Relaxed point defects in ZnGaAlTeSe3 (P1)

Each is one defect in a periodic cell, named by the atoms that it adds and removes. Nearby atoms may have rearranged, and its site needn't be the most stable one. Unless it was free, the lattice is the bulk crystal's, which may come from another functional.

One Se vacancy (Al7Ga7Se20Te7Zn7, charge +2), relaxed in r2SCAN+rVV10:
48
Lattice="2.8971 8.5209 5.543 8.5625 -2.8792 -5.5422 0.2906 5.5402 -11.0799" pbc="T T T"
Al 8.835 5.657 -13.772
Se 7.427 4.12 -12.567
Se 10.328 7.092 -12.538
Zn 6.053 5.57 -11.172
Ga 8.892 2.858 -11.114
Ga 8.972 8.495 -11.091
Se 4.605 4.339 -9.569
Se 10.253 9.882 -9.58
Te 7.484 1.34 -9.536
Te 1.861 6.94 -9.546
Te 7.639 6.896 -9.488
Al 5.571 8.088 -8.67
Al 5.836 2.807 -8.153
Se 4.411 1.309 -6.953
Se 1.676 4.294 -6.988
Se 7.361 4.262 -7
Se 10.262 6.9 -7.045
Se 4.569 12.67 -7.006
Se 4.511 6.999 -6.9
Zn 8.486 -2.828 -5.542
Ga 5.844 -0.003 -5.478
Zn 2.994 2.771 -5.549
Zn 8.68 2.755 -5.543
Ga 6.009 5.622 -5.541
Zn 3.069 8.511 -5.548
Zn 9.174 8.031 -5.26
Ga 5.724 11.844 -5.145
Se 1.484 1.481 -4.091
Se 7.16 1.476 -4.087
Se 7.288 7.121 -4.101
Se 1.619 7.16 -4.099
Te 4.589 4.13 -3.98
Te 10.273 4.146 -3.985
Te 4.755 9.809 -3.968
Al 2.869 0.106 -2.702
Al 2.979 5.739 -2.718
Al 8.645 5.712 -2.667
Al 3.083 11.384 -2.648
Se 7.218 4.197 -1.467
Se 1.508 4.257 -1.513
Se 4.499 7.137 -1.479
Se 4.348 1.522 -1.449
Se 10.104 7.178 -1.442
Ga 2.898 2.932 -0.084
Zn 5.825 5.64 -0.046
Ga 3.162 8.506 -0.004
Se 4.236 4.364 1.405
Te 7.344 6.94 1.639

One Se vacancy (Al7Ga7Se20Te7Zn7, charge -2), relaxed in r2SCAN+rVV10:
48
Lattice="2.8971 8.5209 5.543 8.5625 -2.8792 -5.5422 0.2906 5.5402 -11.0799" pbc="T T T"
Al 8.798 5.565 -13.763
Se 7.375 4.086 -12.52
Se 10.288 6.994 -12.534
Ga 8.829 2.782 -11.08
Zn 5.942 5.537 -11.064
Ga 9.008 8.497 -11.079
Se 10.504 9.965 -9.899
Se 4.531 4.201 -9.612
Te 7.61 6.894 -9.575
Te 7.487 1.234 -9.483
Te 1.831 6.879 -9.526
Al 5.856 2.849 -8.216
Al 6.05 8.453 -8.199
Se 10.282 7.031 -7.065
Se 4.381 1.403 -6.959
Se 1.649 4.288 -6.993
Se 4.556 6.975 -6.998
Se 7.56 9.819 -7.026
Se 7.359 4.244 -6.922
Ga 6.031 11.685 -6.023
Zn 8.82 8.378 -5.576
Zn 2.914 2.758 -5.52
Zn 8.688 2.76 -5.45
Ga 5.953 5.658 -5.519
Zn 3.161 8.443 -5.531
Ga 5.65 0.043 -5.396
Te 4.791 9.934 -4.181
Se 1.628 7.096 -4.104
Se 7.287 7.099 -4.101
Se 1.501 1.43 -4.047
Se 7.137 1.453 -4.034
Te 4.56 4.108 -3.948
Te 10.304 4.198 -3.918
Al 3.138 11.402 -2.832
Al 2.968 5.724 -2.66
Al 8.623 5.762 -2.636
Al 2.334 -0.118 -2.119
Se 4.183 1.397 -1.395
Se 1.578 4.248 -1.356
Se 7.208 4.243 -1.421
Se 4.453 7.145 -1.427
Se 9.947 7.24 -1.333
Zn 0.355 0.062 -0.566
Ga 3.118 8.632 -0.002
Ga 3.005 2.885 0.101
Zn 5.804 5.67 0.054
Se 4.342 4.321 1.521
Te 7.123 7.1 1.763

One Se vacancy (Al7Ga7Se20Te7Zn7, charge +1, atomic moments summing to 0.6 μB), loosely relaxed in r2SCAN+rVV10:
48
Lattice="2.8971 8.5209 5.543 8.5625 -2.8792 -5.5422 0.2906 5.5402 -11.0799" pbc="T T T"
Al 8.845 5.646 -13.777
Se 7.441 4.099 -12.592
Se 10.328 7.076 -12.537
Zn 6.054 5.533 -11.188
Ga 8.888 2.829 -11.119
Ga 8.978 8.495 -11.091
Ga 2.448 3.721 -10.281
Se 4.684 4.364 -9.569
Te 1.855 6.949 -9.593
Se 10.282 9.865 -9.606
Te 7.493 1.328 -9.522
Te 7.645 6.885 -9.514
Al 5.556 8.022 -8.676
Al 5.86 2.857 -8.18
Se 4.434 1.344 -6.976
Se 1.67 4.271 -6.994
Se 7.394 4.272 -6.981
Se 10.251 6.915 -7.036
Se 4.597 12.651 -7.04
Se 4.487 6.988 -6.886
Zn 3.003 2.771 -5.56
Ga 5.833 0.005 -5.501
Zn 8.684 2.756 -5.542
Ga 6.006 5.624 -5.55
Zn 3.089 8.53 -5.511
Zn 9.163 8.035 -5.249
Se 1.506 1.47 -4.11
Se 7.169 1.461 -4.096
Se 1.612 7.14 -4.111
Se 7.28 7.114 -4.094
Te 4.596 4.127 -3.979
Te 10.273 4.131 -3.98
Te 4.782 9.755 -3.981
Al 2.849 0.082 -2.682
Al 2.982 5.739 -2.724
Al 8.644 5.706 -2.676
Al 3.132 11.322 -2.711
Se 4.365 1.515 -1.472
Se 7.222 4.193 -1.47
Se 1.522 4.253 -1.512
Se 4.491 7.12 -1.458
Se 10.091 7.184 -1.462
Ga 2.936 2.932 -0.099
Zn 11.404 5.656 -0.09
Zn 5.827 5.631 -0.036
Ga 3.145 8.51 -0.006
Se 4.262 4.338 1.421
Te 7.353 6.951 1.62

One Se vacancy (Al7Ga7Se20Te7Zn7, charge -1, atomic moments summing to 0.6 μB), relaxed in r2SCAN+rVV10:
48
Lattice="2.8971 8.5209 5.543 8.5625 -2.8792 -5.5422 0.2906 5.5402 -11.0799" pbc="T T T"
Al 8.8 5.559 -13.783
Se 10.289 6.998 -12.559
Se 7.394 4.079 -12.522
Ga 8.842 2.79 -11.062
Zn 5.983 5.544 -11.075
Ga 9.002 8.491 -11.098
Se 10.5 9.953 -9.884
Se 4.51 4.229 -9.637
Te 7.611 6.921 -9.554
Te 7.467 1.242 -9.487
Te 1.859 6.866 -9.547
Al 5.828 2.84 -8.22
Al 6.014 8.484 -8.213
Se 1.659 4.26 -6.952
Se 4.549 6.989 -7.004
Se 10.261 7.042 -7.037
Se 7.488 9.901 -7.014
Se 4.378 1.374 -6.949
Se 7.335 4.243 -6.94
Ga 5.982 11.65 -5.893
Zn 3.137 8.443 -5.557
Zn 8.784 8.423 -5.573
Zn 2.929 2.724 -5.468
Zn 8.68 2.744 -5.483
Ga 5.947 5.663 -5.527
Ga 5.708 0.026 -5.422
Te 4.776 9.926 -4.164
Se 1.628 7.122 -4.099
Se 7.28 7.106 -4.107
Se 1.473 1.408 -3.985
Se 7.14 1.449 -4.048
Te 4.566 4.119 -3.94
Te 10.287 4.168 -3.92
Al 3.126 11.404 -2.789
Al 2.973 5.743 -2.664
Al 8.624 5.756 -2.656
Al 2.461 -0.12 -2.204
Se 4.227 1.415 -1.409
Se 1.58 4.247 -1.384
Se 7.208 4.249 -1.426
Se 4.447 7.19 -1.438
Se 10.012 7.194 -1.359
Zn 5.793 5.691 0.023
Ga 3.088 8.614 0.022
Ga 3.011 2.901 0.069
Se 4.325 4.346 1.495
Te 7.19 7.058 1.734
Zn 3.246 8.514 5.083

One Te vacancy (Al7Ga7Se21Te6Zn7, charge +2), loosely relaxed in r2SCAN+rVV10:
48
Lattice="2.8971 8.5209 5.543 8.5625 -2.8792 -5.5422 0.2906 5.5402 -11.0799" pbc="T T T"
Al 8.49 5.919 -13.385
Se 7.398 4.058 -12.509
Se 10.312 7.063 -12.476
Ga 8.901 2.759 -11.038
Zn 5.99 5.451 -10.969
Ga 8.908 8.492 -10.999
Se 4.43 4.254 -9.557
Se 10.252 9.915 -9.55
Te 7.462 1.247 -9.505
Te 7.568 6.892 -9.471
Al 5.852 2.844 -8.21
Al 5.953 8.469 -8.175
Se 4.429 1.336 -6.981
Se 7.34 4.276 -6.981
Se 1.693 4.353 -7.039
Se 4.473 6.976 -7.027
Se 10.218 7.009 -6.983
Se 7.445 9.911 -6.967
Se 4.694 12.632 -6.952
Zn 2.987 2.794 -5.591
Zn 8.756 2.822 -5.582
Ga 5.95 5.68 -5.556
Ga 5.812 -0.019 -5.535
Zn 3.108 8.37 -5.519
Zn 8.771 8.392 -5.535
Ga 6.109 11.288 -5.481
Se 7.269 1.401 -4.181
Se 1.491 1.5 -4.103
Se 1.573 7.134 -4.06
Se 7.238 7.121 -4.091
Te 4.59 4.12 -3.991
Te 10.277 4.144 -3.957
Te 4.674 9.771 -3.972
Al 2.831 0.101 -2.728
Al 2.988 5.743 -2.733
Al 8.611 5.728 -2.722
Al 3.109 11.372 -2.65
Se 1.584 4.183 -1.472
Se 10.133 7.146 -1.459
Se 4.413 1.399 -1.419
Se 7.213 4.223 -1.428
Se 4.446 7.148 -1.432
Ga 3.42 3.219 -0.33
Zn 11.154 5.29 -0.311
Zn 5.795 5.687 -0.007
Ga 3.079 8.57 0.002
Se 4.266 4.367 1.521
Te 7.364 6.993 1.612

One Te vacancy (Al7Ga7Se21Te6Zn7, charge -2), relaxed in r2SCAN+rVV10:
48
Lattice="2.8971 8.5209 5.543 8.5625 -2.8792 -5.5422 0.2906 5.5402 -11.0799" pbc="T T T"
Zn 8.871 3.128 -15.99
Al 8.975 5.04 -14.327
Se 10.251 6.731 -12.793
Se 7.397 4.082 -12.558
Ga 8.994 8.225 -11.276
Zn 5.981 5.566 -11.179
Ga 8.797 2.811 -11.112
Se 10.22 9.712 -9.765
Se 4.496 4.271 -9.623
Te 7.579 6.88 -9.552
Te 7.482 1.253 -9.48
Al 6.032 8.567 -8.266
Al 5.856 2.879 -8.242
Se 1.602 4.303 -7.066
Se 4.593 7.012 -7.069
Se 4.395 1.411 -7.02
Se 7.35 4.27 -6.972
Se 10.217 6.982 -6.948
Se 7.454 9.982 -6.937
Se 4.572 12.992 -6.664
Zn 3.087 8.403 -5.677
Ga 5.824 0.092 -5.562
Zn 8.714 2.733 -5.574
Zn 2.942 2.826 -5.591
Ga 5.96 5.676 -5.562
Zn 8.777 8.454 -5.528
Ga 6.021 11.41 -5.534
Se 7.292 1.337 -4.117
Se 1.512 1.494 -4.079
Se 1.656 7.083 -4.15
Se 7.299 7.084 -4.095
Te 4.58 4.124 -4.001
Te 4.646 9.772 -4.042
Te 10.283 4.128 -3.941
Al 2.961 5.711 -2.659
Al 3.014 11.342 -2.734
Al 8.688 5.729 -2.646
Al 2.882 0.196 -2.537
Se 7.254 4.207 -1.476
Se 1.596 4.254 -1.416
Se 4.471 7.149 -1.437
Se 10.114 7.16 -1.368
Se 4.268 1.63 -1.26
Zn 5.832 5.614 0.014
Ga 3.114 8.543 0.04
Ga 2.603 2.77 0.543
Se 4.387 4.435 1.533
Te 7.32 7.112 1.588

One Te vacancy (Al7Ga7Se21Te6Zn7, charge +1, atomic moments summing to 0.6 μB), relaxed in r2SCAN+rVV10:
48
Lattice="2.8971 8.5209 5.543 8.5625 -2.8792 -5.5422 0.2906 5.5402 -11.0799" pbc="T T T"
Al 8.426 5.931 -13.373
Se 7.385 4.04 -12.493
Se 10.274 7.057 -12.483
Ga 8.897 2.759 -11.039
Zn 5.955 5.459 -10.966
Ga 8.896 8.483 -10.99
Te 7.46 1.245 -9.499
Se 4.43 4.237 -9.533
Se 10.259 9.903 -9.549
Te 7.542 6.909 -9.449
Al 5.857 2.835 -8.191
Al 5.924 8.518 -8.177
Se 4.429 1.322 -6.977
Se 1.692 4.328 -7.022
Se 7.338 4.279 -6.976
Se 4.471 6.988 -7.018
Se 10.214 7.002 -6.966
Se 7.455 9.909 -6.938
Se 4.7 12.627 -6.946
Zn 2.99 2.77 -5.573
Zn 8.782 2.798 -5.616
Ga 5.934 5.678 -5.564
Ga 5.809 -0.035 -5.522
Zn 3.083 8.374 -5.534
Zn 8.771 8.394 -5.519
Ga 6.104 11.286 -5.47
Se 7.273 1.398 -4.204
Se 1.509 1.477 -4.08
Se 1.568 7.135 -4.074
Se 7.238 7.107 -4.092
Te 4.565 4.14 -3.988
Te 10.268 4.142 -3.96
Te 4.657 9.761 -3.969
Al 2.883 0.077 -2.709
Al 2.929 5.727 -2.69
Al 8.617 5.721 -2.718
Al 3.102 11.36 -2.639
Se 1.545 4.183 -1.478
Se 10.137 7.138 -1.452
Se 4.455 1.327 -1.45
Se 7.226 4.232 -1.415
Se 4.432 7.16 -1.437
Ga 3.82 3.566 -0.681
Zn 11.174 5.291 -0.303
Zn 5.694 5.632 0.036
Ga 3.09 8.565 0.016
Se 4.203 4.363 1.614
Te 7.351 6.943 1.569

One Te vacancy (Al7Ga7Se21Te6Zn7, charge -1, atomic moments summing to 0.6 μB), relaxed in r2SCAN+rVV10:
48
Lattice="2.8971 8.5209 5.543 8.5625 -2.8792 -5.5422 0.2906 5.5402 -11.0799" pbc="T T T"
Zn 8.959 3.131 -16.121
Al 9.012 5.167 -14.267
Se 10.297 6.782 -12.739
Se 7.457 4.076 -12.616
Zn 6.028 5.548 -11.195
Ga 9.021 8.306 -11.246
Ga 8.828 2.803 -11.115
Se 4.519 4.274 -9.658
Se 10.264 9.81 -9.735
Te 7.598 6.895 -9.572
Te 7.477 1.257 -9.506
Al 6 8.512 -8.251
Al 5.859 2.877 -8.249
Se 1.638 4.314 -7.068
Se 4.405 1.399 -7.022
Se 7.342 4.271 -6.964
Se 4.569 6.976 -7.045
Se 10.223 7.006 -6.964
Se 7.425 9.964 -6.964
Se 4.56 12.954 -6.694
Zn 2.956 2.817 -5.599
Zn 3.102 8.385 -5.629
Ga 5.808 0.085 -5.542
Zn 8.669 2.751 -5.539
Ga 5.96 5.669 -5.534
Zn 8.767 8.449 -5.539
Ga 6.024 11.392 -5.529
Se 7.244 1.359 -4.077
Se 1.496 1.501 -4.096
Se 1.644 7.069 -4.118
Se 7.297 7.095 -4.08
Te 4.578 4.1 -3.979
Te 4.662 9.77 -4.016
Te 10.273 4.128 -3.938
Al 3.041 11.369 -2.731
Al 2.841 0.174 -2.578
Al 2.955 5.678 -2.648
Al 8.687 5.736 -2.639
Se 7.248 4.223 -1.454
Se 1.547 4.22 -1.38
Se 4.444 7.13 -1.431
Se 10.123 7.18 -1.351
Se 4.233 1.6 -1.259
Zn 5.775 5.602 0.022
Ga 3.088 8.548 0.03
Ga 2.657 2.773 0.394
Se 4.305 4.355 1.524
Te 7.301 7.081 1.599

One Zn vacancy (Al7Ga7Se21Te7Zn6, charge -1, atomic moments summing to 0.6 μB), loosely relaxed in r2SCAN+rVV10:
48
Lattice="2.8971 8.5209 5.543 8.5625 -2.8792 -5.5422 0.2906 5.5402 -11.0799" pbc="T T T"
Al 8.83 5.565 -13.824
Se 7.403 4.102 -12.54
Se 10.285 6.995 -12.541
Ga 8.818 2.781 -11.082
Zn 5.992 5.543 -11.098
Ga 8.997 8.491 -11.031
Se 10.333 9.893 -9.683
Se 4.518 4.204 -9.639
Te 1.848 6.784 -9.639
Te 7.459 1.233 -9.505
Te 7.562 6.905 -9.518
Al 5.854 2.83 -8.212
Al 5.949 8.488 -8.231
Se 4.394 1.383 -6.975
Se 1.613 4.264 -6.998
Se 7.336 4.263 -6.964
Se 4.489 6.994 -7.021
Se 10.203 6.966 -6.964
Se 7.405 9.926 -6.976
Se 4.616 12.95 -6.726
Ga 5.855 0.008 -5.591
Zn 2.948 2.783 -5.556
Ga 5.937 5.667 -5.55
Zn 3.072 8.422 -5.552
Zn 8.754 8.404 -5.556
Ga 6.008 11.367 -5.572
Zn 8.689 2.783 -5.498
Se 7.163 1.445 -4.098
Se 1.508 1.47 -4.06
Se 1.585 7.096 -4.088
Se 7.265 7.085 -4.103
Te 4.555 4.135 -3.977
Te 4.662 9.784 -3.987
Te 10.267 4.154 -3.906
Al 2.959 5.733 -2.668
Al 2.991 11.373 -2.724
Al 2.884 0.089 -2.635
Al 8.669 5.786 -2.604
Se 4.421 1.554 -1.461
Se 1.557 4.237 -1.407
Se 7.235 4.229 -1.435
Se 4.437 7.151 -1.412
Se 10.138 7.153 -1.372
Ga 3.009 2.882 0.013
Zn 5.796 5.635 0.001
Ga 3.073 8.559 0.051
Se 4.279 4.35 1.478
Te 7.359 7.026 1.578

One Ga vacancy (Al7Ga6Se21Te7Zn7, charge -3), loosely relaxed in r2SCAN+rVV10:
48
Lattice="2.8971 8.5209 5.543 8.5625 -2.8792 -5.5422 0.2906 5.5402 -11.0799" pbc="T T T"
Al 8.855 5.521 -13.847
Se 10.266 7.043 -12.554
Se 7.396 4.116 -12.51
Zn 5.924 5.616 -11.18
Ga 8.837 2.812 -11.091
Ga 8.932 8.419 -11.074
Zn 0.405 5.598 -10.998
Se 4.497 4.236 -9.612
Te 1.933 7.073 -9.646
Se 10.279 9.857 -9.642
Te 7.483 1.248 -9.488
Te 7.542 6.909 -9.503
Al 5.922 8.606 -8.298
Al 5.854 2.855 -8.218
Se 4.44 1.357 -6.972
Se 1.665 4.262 -6.971
Se 4.546 7.043 -7.007
Se 10.233 7.011 -6.951
Se 4.624 12.627 -6.981
Se 7.298 4.277 -6.937
Se 7.449 9.927 -6.948
Zn 8.71 2.67 -5.615
Zn 3.068 8.44 -5.617
Ga 5.87 0.021 -5.502
Zn 2.986 2.754 -5.51
Ga 5.901 5.694 -5.527
Zn 8.771 8.444 -5.526
Ga 6.067 11.354 -5.535
Se 1.527 1.422 -4.053
Se 7.152 1.474 -4.073
Se 1.608 7.135 -4.136
Se 7.287 7.094 -4.081
Te 10.237 4.134 -3.975
Te 4.67 9.776 -3.993
Te 4.535 4.171 -3.936
Al 8.651 5.713 -2.656
Al 3.073 11.375 -2.685
Al 2.963 0.078 -2.6
Al 2.85 5.723 -2.61
Se 4.444 7.155 -1.452
Se 4.272 1.517 -1.383
Se 1.594 4.239 -1.398
Se 7.223 4.222 -1.439
Se 10.123 7.137 -1.42
Ga 3.114 8.533 0.032
Zn 5.67 5.559 0.058
Se 4.244 4.271 1.422
Te 7.333 6.98 1.516

One Ga vacancy (Al7Ga6Se21Te7Zn7, charge -2, atomic moments summing to 0.6 μB), relaxed in r2SCAN+rVV10:
48
Lattice="2.8971 8.5209 5.543 8.5625 -2.8792 -5.5422 0.2906 5.5402 -11.0799" pbc="T T T"
Al 8.905 5.603 -13.858
Se 7.46 4.141 -12.572
Se 10.323 7.064 -12.545
Zn 5.942 5.614 -11.217
Ga 8.849 2.825 -11.087
Zn 0.388 5.567 -11.061
Ga 8.937 8.431 -11.082
Se 4.531 4.216 -9.656
Te 2.038 6.995 -9.654
Se 10.289 9.879 -9.648
Te 7.487 1.251 -9.517
Te 7.547 6.902 -9.526
Al 5.931 8.583 -8.28
Al 5.87 2.851 -8.223
Se 4.447 1.359 -6.979
Se 1.673 4.312 -7.012
Se 4.551 7.034 -6.981
Se 10.237 7.019 -6.968
Se 7.463 9.919 -6.961
Se 4.609 12.601 -7.004
Se 7.288 4.304 -6.944
Zn 8.68 2.731 -5.611
Zn 3.086 8.433 -5.579
Ga 6.07 11.331 -5.552
Ga 5.87 0.026 -5.507
Zn 2.991 2.775 -5.546
Ga 5.898 5.68 -5.497
Zn 8.771 8.43 -5.53
Se 1.522 1.439 -4.087
Se 7.157 1.484 -4.064
Se 1.617 7.118 -4.106
Se 7.282 7.097 -4.074
Te 10.234 4.142 -3.975
Te 4.683 9.783 -3.975
Te 4.523 4.138 -3.919
Al 8.647 5.718 -2.654
Al 3.081 11.386 -2.691
Al 2.918 0.07 -2.631
Al 2.838 5.677 -2.573
Se 1.527 4.215 -1.357
Se 7.216 4.236 -1.423
Se 4.426 7.122 -1.438
Se 10.134 7.151 -1.425
Se 4.082 1.517 -1.23
Ga 3.101 8.536 0.019
Zn 5.647 5.545 0.084
Se 4.22 4.256 1.468
Te 7.341 6.99 1.529

One Al vacancy (Al6Ga7Se21Te7Zn7, charge -3), loosely relaxed in r2SCAN+rVV10:
48
Lattice="2.8971 8.5209 5.543 8.5625 -2.8792 -5.5422 0.2906 5.5402 -11.0799" pbc="T T T"
Al 8.872 5.599 -13.746
Se 7.408 4.133 -12.525
Se 10.345 7.023 -12.521
Ga 8.829 2.827 -11.06
Zn 0.327 5.517 -11.082
Zn 6.078 5.618 -10.992
Ga 8.905 8.323 -11.023
Se 4.506 4.274 -9.578
Te 1.894 6.931 -9.552
Se 10.27 9.861 -9.65
Te 7.443 1.269 -9.51
Te 7.429 7.086 -9.436
Al 5.879 2.901 -8.205
Se 4.452 1.389 -6.966
Se 1.634 4.278 -6.958
Se 4.547 6.987 -6.994
Se 10.186 7.031 -6.962
Se 7.37 9.915 -7.02
Se 4.667 12.627 -6.956
Se 7.316 4.295 -6.901
Zn 3.168 8.318 -5.6
Zn 8.668 8.543 -5.607
Ga 6.217 11.29 -5.555
Ga 5.85 0.007 -5.524
Zn 2.999 2.8 -5.524
Zn 8.677 2.76 -5.547
Ga 5.837 5.748 -5.534
Se 1.511 1.431 -4.101
Se 7.19 1.434 -4.079
Se 7.294 7.102 -4.082
Se 1.56 7.151 -4.067
Te 10.285 4.123 -3.968
Te 4.672 9.827 -3.996
Te 4.569 4.117 -3.905
Al 2.876 0.052 -2.666
Al 2.917 5.731 -2.7
Al 8.646 5.721 -2.7
Al 3.059 11.37 -2.69
Se 1.511 4.224 -1.47
Se 4.426 7.152 -1.476
Se 4.327 1.47 -1.427
Se 7.277 4.235 -1.446
Se 10.138 7.142 -1.434
Ga 3.044 3.015 0.026
Zn 5.672 5.545 -0.015
Ga 3.061 8.552 -0.026
Se 4.327 4.286 1.455
Te 7.337 6.975 1.53

One Al vacancy (Al6Ga7Se21Te7Zn7, charge -2, atomic moments summing to 0.6 μB), relaxed in r2SCAN+rVV10:
48
Lattice="2.8971 8.5209 5.543 8.5625 -2.8792 -5.5422 0.2906 5.5402 -11.0799" pbc="T T T"
Al 8.853 5.626 -13.734
Se 7.405 4.16 -12.492
Se 10.313 7.03 -12.459
Ga 8.833 2.821 -11.051
Zn 0.335 5.514 -11.076
Zn 6.002 5.596 -11.029
Ga 8.894 8.409 -11.036
Se 4.886 9.57 -9.67
Se 4.49 4.281 -9.561
Se 10.262 9.88 -9.627
Te 7.458 1.275 -9.487
Te 1.889 6.936 -9.519
Te 7.187 7.295 -9.448
Al 5.877 2.902 -8.198
Se 4.448 1.382 -6.976
Se 1.63 4.286 -6.963
Se 4.535 6.972 -6.973
Se 10.167 7.037 -6.98
Se 7.425 9.959 -6.988
Se 4.647 12.6 -6.952
Se 7.326 4.321 -6.93
Zn 3.178 8.32 -5.571
Zn 8.684 8.545 -5.579
Ga 5.849 0.008 -5.537
Zn 2.997 2.794 -5.537
Zn 8.653 2.776 -5.549
Ga 5.86 5.744 -5.527
Ga 6.202 11.292 -5.538
Se 1.493 1.426 -4.12
Se 7.174 1.444 -4.082
Se 7.311 7.099 -4.075
Se 1.549 7.165 -4.055
Te 10.312 4.089 -3.98
Te 4.684 9.811 -3.974
Te 4.563 4.12 -3.916
Al 2.834 0.013 -2.699
Al 2.92 5.732 -2.702
Al 8.695 5.727 -2.714
Al 3.062 11.368 -2.685
Se 4.3 1.439 -1.476
Se 7.289 4.245 -1.492
Se 4.432 7.138 -1.465
Se 1.539 4.23 -1.429
Se 10.16 7.142 -1.428
Zn 5.728 5.572 -0.053
Ga 3.04 2.939 -0.002
Ga 3.047 8.55 -0.043
Te 7.351 6.963 1.532

One interstitial Se atom (Al7Ga7Se22Te7Zn7, charge -2), relaxed in r2SCAN+rVV10:
50
Lattice="2.8971 8.5209 5.543 8.5625 -2.8792 -5.5422 0.2906 5.5402 -11.0799" pbc="T T T"
Al 8.664 6.074 -13.609
Se 7.451 4.222 -12.512
Ga 8.871 2.842 -11.137
Ga 9.131 8.194 -11.086
Zn 5.977 5.552 -11.05
Te 7.452 1.273 -9.633
Se 4.434 4.2 -9.647
Se 10.219 9.857 -9.627
Te 7.602 6.801 -9.408
Te 1.7 7.049 -9.385
Al 5.782 2.743 -8.282
Al 5.978 8.419 -8.232
Se 7.656 -1.264 -7.294
Se 4.401 1.203 -7.084
Se 7.327 4.135 -7.073
Se 1.699 4.247 -6.97
Se 4.594 6.852 -7.013
Se 10.246 6.997 -7.045
Se 7.388 9.937 -7.03
Se 2.106 9.725 -6.853
Se 4.487 12.651 -6.9
Ga 5.728 -0.55 -5.846
Zn 8.785 8.448 -5.703
Zn 8.516 2.553 -5.629
Zn 3.094 2.656 -5.588
Ga 6.045 5.553 -5.597
Ga 6.004 11.314 -5.565
Zn 8.512 -2.766 -5.514
Zn 3.266 8.204 -5.473
Se 6.99 1.094 -4.486
Se 7.346 7.107 -4.271
Se 1.464 1.469 -4.179
Te 10.153 3.998 -4.076
Se 1.674 7.021 -4.054
Te 4.689 4.043 -3.964
Te 4.721 9.755 -3.944
Al 8.895 5.907 -2.892
Al 3.047 5.63 -2.68
Al 3.101 11.394 -2.719
Al 2.664 0.177 -2.529
Se 7.406 2.688 -1.856
Se 1.596 4.183 -1.475
Se 4.436 7.156 -1.445
Se 4.205 1.512 -1.306
Se 7.749 5.648 -0.893
Ga 3.02 8.491 -0.01
Ga 2.875 2.884 0.125
Zn 5.617 5.872 0.27
Se 4.279 4.285 1.514
Te 7.21 7.166 1.899

One interstitial Se atom (Al7Ga7Se22Te7Zn7, charge -1, atomic moments summing to 0.6 μB), loosely relaxed in r2SCAN+rVV10:
50
Lattice="2.8971 8.5209 5.543 8.5625 -2.8792 -5.5422 0.2906 5.5402 -11.0799" pbc="T T T"
Al 8.82 5.895 -13.645
Se 7.455 4.193 -12.529
Ga 8.862 2.824 -11.121
Zn 5.993 5.549 -11.067
Ga 9.186 8.062 -11.047
Se 4.444 4.224 -9.657
Se 10.239 9.801 -9.667
Te 7.439 1.272 -9.599
Te 1.752 6.945 -9.452
Te 7.591 6.773 -9.388
Al 5.802 2.807 -8.279
Al 5.982 8.446 -8.251
Se 4.369 1.307 -7.067
Se 7.396 9.972 -7.052
Se 7.349 4.165 -7.04
Se 1.701 4.266 -6.965
Se 4.611 6.854 -7.034
Se 10.221 7.028 -7.023
Se 4.57 12.663 -6.987
Se 2.168 9.675 -6.872
Ga 5.804 -0.134 -5.734
Zn 8.765 8.477 -5.68
Zn 8.655 2.662 -5.633
Ga 6.039 5.578 -5.585
Ga 6.016 11.327 -5.566
Zn 3.053 2.737 -5.529
Zn 3.296 8.155 -5.455
Se 7.139 1.264 -4.39
Se 7.279 7.162 -4.24
Se 1.463 1.481 -4.116
Se 1.647 7.035 -4.055
Te 10.135 4.085 -3.982
Te 4.726 9.768 -3.951
Te 4.702 4.071 -3.926
Al 8.674 5.887 -2.797
Al 3.018 5.649 -2.68
Al 3.111 11.39 -2.703
Al 2.796 0.142 -2.632
Se 7.468 2.624 -1.844
Se 10.276 7.224 -1.605
Se 1.59 4.17 -1.477
Se 4.274 1.5 -1.369
Se 4.355 7.224 -1.445
Se 7.482 5.113 -0.951
Zn 11.404 5.681 -0.011
Ga 2.971 8.552 0.041
Ga 2.906 2.848 0.072
Zn 5.496 5.864 0.17
Se 4.236 4.285 1.499
Te 7.317 7.106 1.641

One interstitial Te atom (Al7Ga7Se21Te8Zn7, charge -2), loosely relaxed in r2SCAN+rVV10:
50
Lattice="2.8971 8.5209 5.543 8.5625 -2.8792 -5.5422 0.2906 5.5402 -11.0799" pbc="T T T"
Al 8.693 5.993 -13.624
Se 7.438 4.2 -12.512
Ga 8.867 2.829 -11.135
Zn 5.965 5.55 -11.057
Ga 9.161 8.208 -11.006
Se 4.426 4.199 -9.656
Te 7.45 1.266 -9.629
Se 10.227 9.883 -9.575
Te 7.596 6.767 -9.391
Te 1.727 7.029 -9.373
Al 5.787 2.755 -8.297
Al 5.984 8.411 -8.23
Se 7.711 -1.271 -7.312
Se 4.406 1.211 -7.117
Se 7.334 4.12 -7.058
Se 10.242 6.985 -7.053
Se 1.694 4.263 -6.993
Se 4.595 6.853 -7.008
Se 7.394 9.926 -7.028
Se 4.444 12.62 -6.885
Se 2.077 9.711 -6.834
Ga 5.755 -0.502 -5.871
Zn 8.784 8.434 -5.698
Zn 8.543 2.552 -5.621
Zn 3.069 2.651 -5.648
Ga 6.052 5.551 -5.598
Ga 5.999 11.306 -5.575
Zn 8.506 -2.765 -5.503
Zn 3.267 8.198 -5.465
Se 7.012 1.071 -4.493
Se 7.358 7.083 -4.255
Se 1.464 1.472 -4.217
Te 10.186 4 -4.094
Se 1.66 7.021 -4.054
Te 4.624 4.044 -4.027
Te 4.722 9.754 -3.941
Al 8.931 5.892 -2.882
Al 3.039 5.633 -2.684
Al 3.101 11.387 -2.71
Al 2.591 0.164 -2.521
Te 7.287 2.837 -1.873
Se 1.599 4.181 -1.478
Se 4.464 7.133 -1.466
Se 4.143 1.481 -1.295
Se 7.812 5.742 -0.848
Ga 3.047 8.48 -0.04
Ga 2.876 2.9 0.135
Zn 5.651 5.894 0.287
Se 4.3 4.287 1.508
Te 7.189 7.215 1.938
